Relaxed point defects in SrCu2GeS4 (I-42m)

Each is one defect in a periodic cell, named by the atoms that it adds and removes. Nearby atoms may have rearranged, and its site needn't be the most stable one. Unless it was free, the lattice is the bulk crystal's, which may come from another functional.

S in place of one Ge atom (Cu12Ge5S25Sr6, charge +2), relaxed in r2SCAN:
48
Lattice="-6.267 0 8.3037 -6.267 0 -8.3037 -3.1335 -9.4005 -4.1518" pbc="T T T"
S -10.634 -8.202 -9.699
S -8.179 -4.428 -9.669
S -8.164 -8.244 -6.963
S -8.132 -1.866 -7.006
Cu -9.316 -6.335 -6.252
Cu -6.203 -3.053 -6.289
Cu -6.26 -9.386 -6.196
S -11.241 -7.542 -5.464
S -5.04 -7.533 -5.532
S -7.528 -5.045 -5.526
S -5.026 -1.184 -5.456
Ge -12.529 -6.277 -4.155
Ge -6.274 -6.278 -4.169
Sr -9.401 -3.168 -4.186
Sr -3.12 -3.174 -4.131
S -6.247 -0.032 -4.131
S -13.814 -7.541 -2.847
S -7.517 -7.515 -2.8
S -11.275 -5.003 -2.828
S -5.034 -5.012 -2.826
S -7.493 -1.189 -2.826
Cu -12.554 -3.151 -2.182
Cu -6.266 -9.315 -2.082
Cu -3.263 -6.306 -2.078
Cu -9.398 -6.237 -2.06
Cu -9.387 -0.009 -2.05
Cu -6.338 -3.072 -2.017
S -10.584 -1.855 -1.406
S -10.646 -8.132 -1.326
S -8.099 -4.369 -1.294
S -4.406 -1.875 -1.292
Sr -12.557 -6.275 -0.052
Sr -6.246 -6.281 0.032
Ge -3.129 -3.164 -0.002
Ge -9.402 -3.109 0.001
Sr -6.28 -0.029 0.115
S -8.153 -8.13 1.329
S -10.713 -4.362 1.298
S -4.366 -4.419 1.343
S -8.214 -1.863 1.413
Cu -9.407 -6.235 2.055
Cu -9.415 -0.009 2.053
Cu -6.229 -3.137 2.157
S -7.511 -5.008 2.809
S -4.984 -1.255 2.82
Ge -6.262 -0.005 4.151
S -7.53 -1.275 5.472
Sr -6.259 -0.02 8.194

S in place of one Ge atom (Cu12Ge5S25Sr6, charge +1, atomic moments summing to 0.8 μB), loosely relaxed in r2SCAN:
48
Lattice="-6.267 0 8.3037 -6.267 0 -8.3037 -3.1335 -9.4005 -4.1518" pbc="T T T"
S -8.162 -4.449 -9.661
Sr -6.297 -6.304 -8.31
S -8.136 -1.904 -6.984
S -8.103 -8.284 -6.836
Cu -9.341 -6.351 -6.23
Cu -6.208 -3.059 -6.233
S -7.545 -5.029 -5.556
S -11.244 -7.557 -5.475
S -5.007 -7.486 -5.534
S -5.022 -1.228 -5.328
Ge -12.524 -6.291 -4.159
Ge -6.29 -6.251 -4.192
Sr -9.372 -3.136 -4.178
S -6.206 -0.038 -4.018
S -7.627 -7.454 -2.88
S -11.272 -4.983 -2.861
S -5.069 -4.924 -2.893
S -13.804 -7.527 -2.822
S -7.425 -1.244 -2.778
Cu -6.348 -9.301 -2.195
Cu -12.551 -3.165 -2.168
Cu -3.285 -6.251 -2.107
Cu -9.449 -6.217 -2.076
Cu -6.31 -3.13 -2.03
Cu -9.363 -0.023 -2.025
Cu -3.05 -0.009 -2.002
S -4.493 -8.122 -1.705
S -10.602 -1.846 -1.367
S -10.655 -8.137 -1.32
S -8.122 -4.38 -1.27
S -4.361 -1.892 -1.282
Sr -6.208 -6.33 -0.089
Ge -9.38 -9.392 -0.002
Ge -3.118 -3.196 0.012
Ge -9.407 -3.107 0.017
Sr -6.285 -0.062 0.085
S -8.133 -8.117 1.315
S -10.719 -4.351 1.31
S -4.4 -4.437 1.327
S -8.215 -1.861 1.421
Cu -9.383 -6.225 2.078
Cu -6.223 -3.14 2.135
Cu -9.456 -0.018 2.089
S -7.499 -5.018 2.804
S -4.98 -1.244 2.797
Sr -9.415 -9.39 4.117
Sr -9.341 -3.167 4.175
S -7.49 -1.272 5.489

Sr in place of one Cu atom (Cu11Ge6S24Sr7, charge +1), loosely relaxed in r2SCAN:
48
Lattice="-6.267 0 8.3037 -6.267 0 -8.3037 -3.1335 -9.4005 -4.1518" pbc="T T T"
S -8.022 -4.275 -9.555
Ge -9.402 -9.389 -8.344
S -8.094 -8.127 -7.058
S -8.255 -1.897 -6.899
Cu -9.392 -6.2 -6.327
Cu -12.532 -9.326 -6.23
Cu -6.245 -9.309 -6.203
Cu -6.323 -3.126 -6.169
S -11.18 -7.471 -5.591
S -7.555 -5.042 -5.608
S -5.074 -1.249 -5.58
S -4.913 -7.502 -5.241
Sr -9.408 -9.381 -4.15
Ge -12.416 -6.358 -4.15
Ge -6.367 -6.193 -4.147
Sr -9.373 -3.204 -4.126
S -13.466 -7.946 -2.99
S -5.342 -4.613 -2.952
S -7.607 -1.166 -2.869
S -7.56 -7.496 -2.804
Sr -3.105 -6.255 -2.83
S -11.272 -5.064 -2.766
Cu -9.391 -6.257 -2.051
Cu -12.449 -3.088 -1.992
Cu -6.473 -2.893 -2.036
S -10.56 -1.922 -1.374
S -4.394 -1.815 -1.352
S -4.535 -8.219 -1.303
S -10.591 -8.146 -1.251
S -8.139 -4.428 -1.262
Sr -6.367 -6.344 0.044
Sr -12.439 -6.248 0.022
Ge -9.393 -3.185 0.038
Ge -3.188 -3.103 -0.007
Sr -12.544 -0.293 -0.041
S -4.476 -4.436 1.215
S -8.03 -1.992 1.334
S -10.659 -4.378 1.41
S -8.169 -8.151 1.454
Cu -9.438 -6.254 2.118
Cu -6.22 -3.211 2.115
Cu -9.116 -0.176 2.05
Cu -3.278 -0.007 2.125
S -5.016 -1.315 2.928
S -7.615 -5.059 3.069
Sr -9.431 -2.885 4.103
Ge -6.237 -0.007 4.232
S -7.535 -1.215 5.559

Cu in place of one S atom (Cu13Ge6S23Sr6, charge +1), loosely relaxed in r2SCAN:
48
Lattice="-6.267 0 8.3037 -6.267 0 -8.3037 -3.1335 -9.4005 -4.1518" pbc="T T T"
S -10.198 -7.838 -9.938
S -7.977 -4.302 -9.455
Ge -9.272 -9.258 -8.449
S -8.138 -8.105 -6.935
S -8.137 -1.82 -6.931
Cu -6.559 -3.472 -6.473
Cu -6.277 -9.38 -6.203
Cu -9.533 -6.335 -6.083
S -4.764 -0.803 -5.814
S -4.974 -7.48 -5.506
S -11.386 -7.542 -5.366
S -7.635 -5.13 -5.353
Sr -9.383 -9.325 -4.221
Ge -6.21 -6.292 -4.081
Sr -9.488 -3.234 -4.08
Ge -12.819 -6.537 -3.853
S -7.504 -1.187 -3.121
S -5.042 -4.837 -2.855
S -7.382 -7.6 -2.707
S -11.412 -5.102 -2.744
Cu -14.137 -7.849 -2.395
Cu -12.514 -3.111 -2.18
Cu -6.357 -2.982 -2.195
Cu -9.303 -0.001 -2.097
Cu -9.431 -6.089 -2.034
Cu -3.094 -5.819 -1.989
S -10.517 -8.041 -1.357
S -10.571 -1.873 -1.449
S -8.086 -4.382 -1.279
S -4.376 -1.869 -1.322
Sr -6.177 -6.34 -0.033
Ge -9.411 -3.105 -0.013
Sr -12.41 -6.279 0.118
Ge -3.156 -3.118 0.064
S -8.091 -8.177 1.276
S -8.013 -1.925 1.252
S -4.4 -4.429 1.375
S -10.729 -4.242 1.395
Cu -3.498 -0.271 1.86
Cu -6.363 -3.374 2.144
Cu -9.005 -0.001 2.145
Cu -9.325 -6.331 2.206
S -5.13 -1.446 2.854
S -7.629 -5.08 3.047
Sr -9.48 -3.006 3.989
Ge -6.242 -0.02 4.126
S -7.57 -1.242 5.435
Sr -6.319 -0.126 8.049

Cu in place of one S atom (Cu13Ge6S23Sr6, charge -1), relaxed in r2SCAN:
48
Lattice="-6.267 0 8.3037 -6.267 0 -8.3037 -3.1335 -9.4005 -4.1518" pbc="T T T"
S -10.666 -8.117 -9.593
S -8.161 -4.439 -9.588
Ge -9.358 -9.389 -8.297
Sr -6.261 -6.288 -8.179
S -8.112 -1.806 -7.003
S -8.097 -8.22 -6.888
Cu -6.324 -3.112 -6.269
Cu -12.43 -9.396 -6.248
Cu -9.361 -6.259 -6.186
S -11.198 -7.509 -5.594
S -7.533 -5.012 -5.456
S -4.999 -1.268 -5.496
S -4.968 -7.513 -5.401
Sr -9.411 -9.375 -4.197
Ge -12.852 -6.608 -4.216
Sr -15.512 -9.31 -4.106
Ge -6.287 -6.271 -4.097
Sr -9.523 -3.276 -4.076
S -7.543 -1.342 -2.956
S -11.464 -5.184 -2.87
S -7.574 -7.516 -2.775
S -5.048 -4.98 -2.782
Cu -13.835 -7.549 -2.291
Cu -12.521 -3.231 -2.215
Cu -6.322 -3.125 -2.155
Cu -9.551 -6.256 -2.113
Cu -3.028 -0.008 -2.099
Cu -6.296 -9.382 -2.039
Cu -3.234 -6.209 -1.748
S -10.642 -1.877 -1.364
S -10.706 -8.191 -1.28
S -8.179 -4.442 -1.301
S -4.385 -1.867 -1.347
Ge -9.415 -3.132 -0.006
Ge -3.124 -3.096 0.006
Sr -6.296 -6.271 0.138
S -10.715 -4.332 1.341
S -4.38 -4.349 1.35
S -8.142 -1.844 1.289
S -8.171 -8.147 1.438
Cu -6.273 -3.105 2.057
Cu -9.418 -6.18 2.166
Cu -9.376 -0.076 2.316
S -7.519 -4.945 2.743
S -4.982 -1.278 2.854
Sr -9.389 -3.184 4.161
Ge -6.24 -0.01 4.188
S -7.494 -1.317 5.491

Cu in place of one S atom (Cu13Ge6S23Sr6, charge -3), loosely relaxed in r2SCAN:
48
Lattice="-6.267 0 8.3037 -6.267 0 -8.3037 -3.1335 -9.4005 -4.1518" pbc="T T T"
S -8.182 -4.487 -9.631
Ge -9.379 -9.361 -8.329
Sr -6.238 -6.24 -8.234
S -8.047 -8.201 -6.976
S -8.129 -1.801 -6.936
Cu -6.301 -3.12 -6.277
Cu -9.296 -6.11 -6.105
S -11.062 -7.436 -5.731
S -5.012 -1.305 -5.499
S -5.034 -7.49 -5.433
S -7.503 -4.932 -5.413
Ge -12.719 -6.532 -4.291
Sr -9.452 -9.315 -4.184
Sr -9.528 -3.016 -4.243
Sr -15.579 -9.284 -4.092
Ge -6.285 -6.236 -4.074
Sr -3.05 -3.184 -4.029
S -11.353 -4.927 -3.095
S -7.466 -1.34 -2.893
S -7.627 -7.465 -2.783
S -4.971 -5.044 -2.757
Cu -9.584 -6.214 -2.468
Cu -13.501 -7.65 -2.44
Cu -12.569 -3.199 -2.156
Cu -3.059 -0.058 -2.218
Cu -2.946 -6.46 -2.051
Cu -6.284 -3.201 -2.085
Cu -9.224 -0.05 -2.101
S -11.32 -8.021 -1.913
S -8.153 -4.467 -1.365
S -4.528 -8.165 -1.264
S -10.652 -1.898 -1.316
S -4.425 -1.874 -1.336
Ge -9.391 -3.197 -0.057
Ge -3.076 -3.071 -0.025
Ge -9.519 -8.971 0.053
Sr -6.321 -6.278 0.21
S -8.002 -1.977 1.156
S -4.356 -4.31 1.311
S -10.667 -4.352 1.359
S -7.993 -8.143 1.781
Cu -6.167 -3.105 2.094
Cu -9.329 -0.512 2.191
Cu -9.373 -6.248 2.258
Cu -3.246 -0.008 2.346
S -7.512 -4.885 2.754
S -5.151 -1.124 2.833
S -7.465 -1.241 5.518

Cu in place of one S atom (Cu13Ge6S23Sr6, charge -2, atomic moments summing to 0.6 μB), loosely relaxed in r2SCAN:
48
Lattice="-6.267 0 8.3037 -6.267 0 -8.3037 -3.1335 -9.4005 -4.1518" pbc="T T T"
S -8.178 -4.488 -9.658
Ge -9.39 -9.379 -8.31
Sr -6.253 -6.18 -8.141
S -8.091 -8.183 -6.957
S -8.127 -1.881 -7.02
Cu -6.31 -3.145 -6.279
Cu -9.308 -6.261 -6.122
S -11.158 -7.451 -5.54
S -5.046 -1.291 -5.519
S -5.063 -7.501 -5.401
S -7.539 -4.959 -5.4
Ge -12.765 -6.47 -4.156
Sr -9.522 -3.073 -4.191
Sr -9.451 -9.352 -4.107
Ge -6.325 -6.252 -4.05
Sr -3.08 -3.155 -4.034
S -11.384 -4.937 -2.975
S -7.501 -1.315 -2.873
S -5.018 -5.025 -2.758
S -7.638 -7.479 -2.722
Cu -13.548 -7.686 -2.381
Cu -9.587 -6.213 -2.374
Cu -12.502 -3.078 -2.226
Cu -6.327 -3.182 -2.074
Cu -3.071 -0.054 -2.109
Cu -3.055 -6.419 -1.99
Cu -9.247 -0.017 -1.965
S -11.386 -8.039 -1.741
S -4.484 -8.158 -1.286
S -8.158 -4.48 -1.317
S -10.609 -1.883 -1.294
S -4.431 -1.885 -1.313
Ge -9.442 -9.004 -0.004
Ge -9.382 -3.198 -0.01
Ge -3.135 -3.153 -0.032
Sr -6.362 -6.331 0.245
S -7.981 -2.012 1.223
S -4.346 -4.419 1.321
S -10.648 -4.351 1.419
S -8.04 -8.145 1.805
Cu -6.136 -3.176 2.139
Cu -9.392 -6.26 2.235
Cu -9.331 -0.546 2.218
Cu -3.204 -0.048 2.224
S -7.514 -4.906 2.822
S -5.076 -1.207 2.818
Sr -9.361 -9.357 4.139
S -7.477 -1.21 5.483

Cu in place of one Sr atom (Cu13Ge6S24Sr5, charge -1), loosely relaxed in r2SCAN:
48
Lattice="-6.267 0 8.3037 -6.267 0 -8.3037 -3.1335 -9.4005 -4.1518" pbc="T T T"
S -10.424 -7.999 -9.571
S -8.047 -4.298 -9.624
S -8.054 -1.732 -6.955
S -8.022 -8.122 -6.93
Cu -9.324 -6.257 -6.318
Cu -12.654 -9.358 -6.206
Cu -6.144 -9.337 -6.12
Cu -6.151 -3.135 -6.092
S -11.258 -7.52 -5.584
S -7.376 -5.033 -5.488
S -4.911 -1.327 -5.392
S -4.768 -7.698 -5.169
Ge -12.529 -6.317 -4.198
Ge -6.158 -6.312 -4.112
Sr -9.314 -3.159 -4.115
Ge -6.137 0.001 -4.128
Cu -4.51 -8.967 -3.332
S -13.824 -7.591 -2.963
S -11.302 -4.989 -2.889
S -7.541 -7.551 -2.84
S -7.474 -1.22 -2.823
S -4.97 -5.011 -2.746
Cu -9.44 -6.259 -2.152
Cu -6.224 -3.104 -2.124
Cu -12.539 -2.954 -2.079
Cu -2.913 -6.187 -1.983
S -10.639 -8.202 -1.493
S -8.108 -4.422 -1.388
S -10.671 -1.841 -1.363
S -4.349 -1.85 -1.284
Sr -12.513 -6.327 -0.212
Ge -9.438 -3.168 -0.097
Sr -6.349 -0.021 -0.072
Sr -6.186 -6.244 -0.013
Ge -3.041 -3.053 0.042
S -8.128 -8.112 1.139
S -10.657 -4.5 1.234
S -8.179 -1.926 1.254
S -4.275 -4.364 1.361
Cu -3.591 -0.217 1.761
Cu -9.496 -0.044 1.925
Cu -9.426 -6.35 2.01
Cu -6.343 -3.197 2.11
S -7.509 -5.064 2.745
S -5.075 -1.437 2.881
Sr -9.339 -3.223 4.124
Ge -6.298 -0.013 4.088
S -7.607 -1.235 5.359

Cu in place of one Sr atom (Cu13Ge6S24Sr5, charge -2, atomic moments summing to 0.7 μB), loosely relaxed in r2SCAN:
48
Lattice="-6.267 0 8.3037 -6.267 0 -8.3037 -3.1335 -9.4005 -4.1518" pbc="T T T"
S -8.024 -4.363 -9.801
S -10.407 -7.925 -9.489
Ge -9.262 -9.388 -8.259
S -8.019 -8.072 -6.93
S -7.98 -1.603 -6.734
Cu -9.338 -6.246 -6.333
Cu -12.705 -9.374 -6.202
Cu -6.18 -9.313 -6.115
Cu -6.114 -3.113 -6.034
S -11.299 -7.571 -5.601
S -7.349 -5.026 -5.494
S -4.85 -1.297 -5.356
S -4.763 -7.712 -5.129
Ge -12.537 -6.354 -4.214
Sr -9.317 -3.133 -4.21
Ge -6.163 -6.316 -4.105
Sr -3.086 -3.213 -4.042
Cu -4.465 -8.891 -3.247
S -13.795 -7.688 -3.009
S -11.248 -5.042 -2.953
S -7.557 -7.576 -2.868
S -7.509 -1.2 -2.833
S -5.006 -5.032 -2.71
Cu -9.402 -6.26 -2.242
Cu -6.24 -3.088 -2.122
Cu -12.565 -2.965 -2.074
Cu -2.85 -6.265 -2.018
S -10.647 -8.193 -1.505
S -8.112 -4.42 -1.412
S -10.693 -1.87 -1.395
S -4.385 -1.826 -1.35
Sr -12.534 -6.291 -0.283
Ge -9.448 -9.399 -0.076
Ge -9.455 -3.19 -0.122
Sr -6.348 -0.047 -0.11
Sr -6.19 -6.186 0.042
Ge -2.967 -3.019 0.06
S -8.149 -8.093 1.125
S -10.68 -4.506 1.216
S -8.164 -1.97 1.213
S -4.321 -4.384 1.439
Cu -3.583 -0.231 1.758
Cu -9.403 -0.086 1.912
Cu -9.464 -6.345 2.071
Cu -6.346 -3.269 2.075
S -7.572 -5.079 2.802
S -5.131 -1.43 2.843
S -7.601 -1.189 5.39

Cu in place of one Ge atom (Cu13Ge5S24Sr6, charge -3), loosely relaxed in r2SCAN:
48
Lattice="-6.267 0 8.3037 -6.267 0 -8.3037 -3.1335 -9.4005 -4.1518" pbc="T T T"
S -8.115 -4.439 -9.592
Sr -6.281 -6.332 -8.206
Sr -6.262 -0.011 -7.89
S -8.113 -8.102 -6.947
S -8.219 -1.912 -6.902
Cu -6.282 -9.317 -6.255
Cu -9.35 -6.275 -6.321
Cu -6.184 -3.063 -6.101
S -11.342 -7.467 -5.555
S -7.434 -4.923 -5.498
S -4.924 -1.272 -5.517
S -4.888 -7.53 -5.362
Ge -6.269 -6.266 -4.156
Ge -12.533 -6.236 -4.152
Sr -3.215 -3.092 -4.209
Cu -6.269 -0.008 -4.168
Sr -9.322 -3.095 -4.103
S -7.656 -7.527 -2.953
S -11.258 -4.966 -2.866
S -13.731 -7.467 -2.756
S -5.094 -4.929 -2.817
S -7.597 -1.268 -2.797
Cu -6.355 -3.077 -2.204
Cu -6.257 -9.318 -2.06
Cu -9.479 -6.317 -2.073
Cu -9.407 -0.05 -2.101
Cu -3.192 -6.272 -2.006
Cu -12.582 -3.126 -2.009
S -4.432 -8.098 -1.372
S -4.318 -1.922 -1.409
S -10.683 -8.174 -1.305
S -8.214 -4.475 -1.338
S -10.77 -1.893 -1.206
Sr -6.271 -0.011 -0.423
Sr -6.252 -6.339 -0.107
Ge -9.399 -3.161 -0.001
Ge -3.132 -3.155 -0.002
S -8.025 -1.891 1.196
S -8.118 -8.177 1.304
S -10.579 -4.48 1.335
S -4.422 -4.443 1.274
Cu -6.218 -3.126 2.001
Cu -9.318 -6.324 2.066
Cu -9.388 -0.049 2.099
S -4.971 -1.262 2.831
S -7.539 -4.966 2.862
Ge -6.268 -0.035 4.15
S -7.567 -1.263 5.468

Cu in place of one Ge atom (Cu13Ge5S24Sr6, charge -2, atomic moments summing to 0.9 μB), loosely relaxed in r2SCAN:
48
Lattice="-6.267 0 8.3037 -6.267 0 -8.3037 -3.1335 -9.4005 -4.1518" pbc="T T T"
S -8.128 -4.465 -9.606
Cu -9.39 -9.348 -8.306
Sr -6.288 -6.357 -8.224
Sr -6.26 -0.018 -8.043
S -8.093 -8.162 -6.877
S -8.2 -1.928 -6.939
Cu -9.312 -6.307 -6.275
Cu -6.242 -9.36 -6.224
Cu -6.191 -3.064 -6.139
S -4.964 -1.209 -5.552
S -11.329 -7.484 -5.527
S -7.468 -4.951 -5.48
S -4.904 -7.513 -5.394
Ge -6.265 -6.272 -4.152
Ge -12.534 -6.232 -4.155
Sr -3.21 -3.066 -4.22
Sr -9.327 -3.062 -4.096
S -7.633 -7.515 -2.92
S -11.263 -4.954 -2.867
S -13.741 -7.486 -2.786
S -5.06 -4.953 -2.826
S -7.57 -1.202 -2.77
Cu -6.354 -3.06 -2.17
Cu -6.292 -9.351 -2.09
Cu -9.457 -6.269 -2.126
Cu -9.424 -0.049 -2.094
Cu -3.224 -6.318 -2.032
Cu -12.593 -3.135 -2.023
S -4.438 -8.171 -1.423
S -4.341 -1.931 -1.377
S -10.662 -8.155 -1.331
S -8.168 -4.425 -1.341
S -10.749 -1.897 -1.249
Sr -6.275 -0.017 -0.27
Sr -6.247 -6.358 -0.09
Ge -3.135 -3.187 -0.006
Ge -9.4 -3.146 -0.003
S -8.051 -1.898 1.24
S -8.138 -8.159 1.32
S -4.408 -4.464 1.292
S -10.63 -4.432 1.328
Cu -6.209 -3.136 2.021
Cu -9.342 -6.277 2.111
Cu -9.375 -0.051 2.09
S -4.981 -1.263 2.822
S -7.538 -4.958 2.858
Ge -6.268 -0.021 4.147
S -7.555 -1.267 5.468

Ge in place of one S atom (Cu12Ge7S23Sr6, charge -2), loosely relaxed in r2SCAN:
48
Lattice="-6.267 0 8.3037 -6.267 0 -8.3037 -3.1335 -9.4005 -4.1518" pbc="T T T"
S -10.725 -8.217 -9.529
S -8.106 -8.168 -6.969
S -8.125 -1.872 -6.91
Cu -6.208 -9.385 -6.277
Cu -9.317 -6.212 -6.236
Cu -12.531 -9.301 -6.081
Cu -6.266 -3.196 -6.133
S -11.153 -7.431 -5.559
S -5.024 -7.488 -5.48
S -7.531 -5.002 -5.416
S -5.051 -1.426 -5.321
Sr -9.36 -3.038 -4.183
Sr -9.477 -9.383 -4.133
Ge -12.552 -6.304 -4.143
Ge -6.273 -6.284 -4.103
Ge -6.275 -0.045 -4.092
S -11.189 -4.893 -2.994
Ge -13.912 -7.643 -2.832
S -7.568 -7.529 -2.8
S -5.035 -5.011 -2.755
S -7.535 -1.262 -2.713
Cu -3.095 -6.2 -2.224
Cu -12.488 -3.123 -2.161
Cu -9.512 -6.274 -2.104
Cu -6.283 -3.123 -2.043
Cu -6.288 -9.381 -1.948
S -10.767 -8.176 -1.418
S -1.841 -4.301 -1.369
S -10.621 -1.906 -1.369
S -8.104 -4.452 -1.254
S -4.384 -1.815 -1.302
Sr -12.605 -6.312 -0.117
Ge -9.394 -9.284 -0.037
Ge -9.414 -3.18 -0.004
Ge -3.084 -3.066 -0.018
Sr -6.251 -6.312 0.129
S -10.712 -4.443 1.283
S -4.332 -4.365 1.262
S -8.201 -1.889 1.334
S -8.17 -8.132 1.48
Cu -9.59 -0.109 1.871
Cu -9.33 -6.186 2.143
Cu -6.15 -3.082 2.091
S -7.397 -4.912 2.721
S -5.01 -1.228 2.8
Sr -9.329 -3.232 4.173
S -7.521 -1.236 5.398
Sr -6.346 -0.099 8.167

Ge in place of one S atom (Cu12Ge7S23Sr6, charge -1, atomic moments summing to 0.6 μB), loosely relaxed in r2SCAN:
48
Lattice="-6.267 0 8.3037 -6.267 0 -8.3037 -3.1335 -9.4005 -4.1518" pbc="T T T"
S -8.096 -4.365 -9.657
S -10.736 -8.208 -9.562
Sr -6.258 -6.261 -8.291
S -8.118 -8.163 -7.005
S -8.16 -1.88 -6.928
Cu -6.253 -9.389 -6.254
Cu -9.347 -6.244 -6.276
Cu -12.554 -9.311 -6.129
Cu -6.294 -3.167 -6.128
S -11.2 -7.457 -5.57
S -5.023 -7.5 -5.49
S -7.537 -5.016 -5.453
S -5.037 -1.396 -5.351
Sr -9.439 -9.381 -4.177
Ge -12.533 -6.272 -4.17
Sr -9.357 -3.075 -4.16
Ge -6.275 -6.278 -4.123
Ge -6.287 -0.044 -4.123
S -11.203 -4.934 -2.935
Ge -13.902 -7.607 -2.81
S -7.556 -7.53 -2.816
S -5.034 -5.007 -2.779
S -7.536 -1.247 -2.725
Cu -3.115 -6.187 -2.24
Cu -9.453 -6.259 -2.11
Cu -12.491 -3.136 -2.132
Cu -6.286 -3.123 -2.052
S -10.684 -8.139 -1.342
S -8.122 -4.417 -1.282
S -10.629 -1.873 -1.336
S -4.376 -1.861 -1.334
Sr -0.088 -0.093 -0.074
Ge -9.408 -9.363 -0.001
Ge -9.395 -3.14 0.012
Ge -3.097 -3.114 -0.022
Sr -6.259 -6.288 0.074
S -10.672 -4.388 1.343
S -4.359 -4.379 1.274
S -8.16 -1.847 1.329
S -8.181 -8.129 1.394
Cu -9.487 -0.039 1.952
Cu -9.346 -6.22 2.133
Cu -6.177 -3.104 2.059
Cu -3.172 -0.003 2.191
S -7.426 -4.939 2.714
S -5.019 -1.247 2.826
Sr -9.347 -3.224 4.152
S -7.54 -1.262 5.45

Ge in place of one Cu atom (Cu11Ge7S24Sr6, charge +1), relaxed in r2SCAN:
48
Lattice="-6.267 0 8.3037 -6.267 0 -8.3037 -3.1335 -9.4005 -4.1518" pbc="T T T"
S -7.912 -4.187 -9.64
S -8.172 -8.09 -7.095
S -8.156 -1.887 -6.972
Cu -9.376 -6.232 -6.422
Cu -6.309 -9.345 -6.253
Cu -12.51 -9.32 -6.194
Cu -6.251 -3.138 -6.203
S -11.269 -7.491 -5.481
S -5.01 -7.536 -5.469
S -7.483 -5.003 -5.478
S -5.012 -1.247 -5.53
Ge -6.305 -0.056 -4.178
Ge -6.272 -6.301 -4.134
Ge -12.523 -6.234 -4.141
Sr -9.37 -3.14 -4.144
S -13.812 -7.536 -2.814
S -7.552 -7.543 -2.816
S -11.271 -4.986 -2.809
S -4.993 -5.032 -2.769
S -7.517 -1.259 -2.78
Cu -9.402 -6.252 -2.093
Cu -12.415 -2.941 -2.095
Cu -6.288 -3.132 -2.033
Ge -3.125 -6.293 -1.49
S -10.643 -8.135 -1.382
S -4.372 -1.857 -1.39
S -4.614 -8.355 -1.346
S -8.132 -4.402 -1.34
S -10.584 -1.819 -1.343
Sr -6.378 -6.317 0.033
Sr -12.415 -6.246 0.017
Ge -9.376 -3.126 -0.006
Ge -3.1 -3.096 -0.049
Sr -6.281 -0.006 -0.028
S -4.392 -4.43 1.197
S -8.191 -8.173 1.341
S -10.626 -4.37 1.347
S -8.124 -1.876 1.326
Cu -9.423 -6.281 2.041
Cu -3.312 -0.139 2.033
Cu -6.269 -3.21 2.093
Cu -9.366 -0.017 2.06
S -7.542 -5.02 2.83
S -5.056 -1.352 2.834
Sr -9.404 -3.12 4.112
Ge -6.292 -0.013 4.117
S -7.584 -1.22 5.428
Sr -6.283 -0.063 8.263
